Relaxed crystal structures

Ca2HfO4 (P42/ncm), relaxed in r2SCAN:
{"group": "P4_2/ncm", "origin": 2, "cell": {"a": 5.775, "c": 11.667}, "sites": [["Ca", "8i", 0.0271, 0.0271, 0.1511], ["Hf", "4c", 0, 0, 0.5], ["O", "4a", 0.75, 0.25, 0], ["O", "4e", 0.25, 0.25, 0.4582], ["O", "8i", 0.0672, 0.0672, 0.6713]]}

Ca2HfO4 (Pbca), relaxed in r2SCAN:
{"group": "Pbca", "cell": {"a": 5.639, "b": 5.766, "c": 11.842}, "sites": [["Ca", "8c", 0.0107, 0.055, 0.3452], ["Hf", "4a", 0, 0, 0], ["O", "8c", 0.1971, 0.3011, 0.0337], ["O", "8c", 0.9046, 0.9585, 0.1679]]}

Sr2ZrO4 (P42/ncm), relaxed in r2SCAN:
{"group": "P4_2/ncm", "origin": 2, "cell": {"a": 5.872, "c": 12.537}, "sites": [["Sr", "8i", 0.0157, 0.0157, 0.1482], ["Zr", "4c", 0, 0, 0.5], ["O", "4a", 0.75, 0.25, 0], ["O", "4e", 0.25, 0.25, 0.4708], ["O", "8i", 0.0492, 0.0492, 0.6644]]}

Ca2HfO4 (Pbca), relaxed in PBE0:
{"group": "Pbca", "cell": {"a": 5.648, "b": 5.771, "c": 11.834}, "sites": [["Ca", "8c", 0.0117, 0.0547, 0.345], ["Hf", "4a", 0, 0, 0], ["O", "8c", 0.197, 0.3013, 0.0338], ["O", "8c", 0.9044, 0.9577, 0.1678]]}
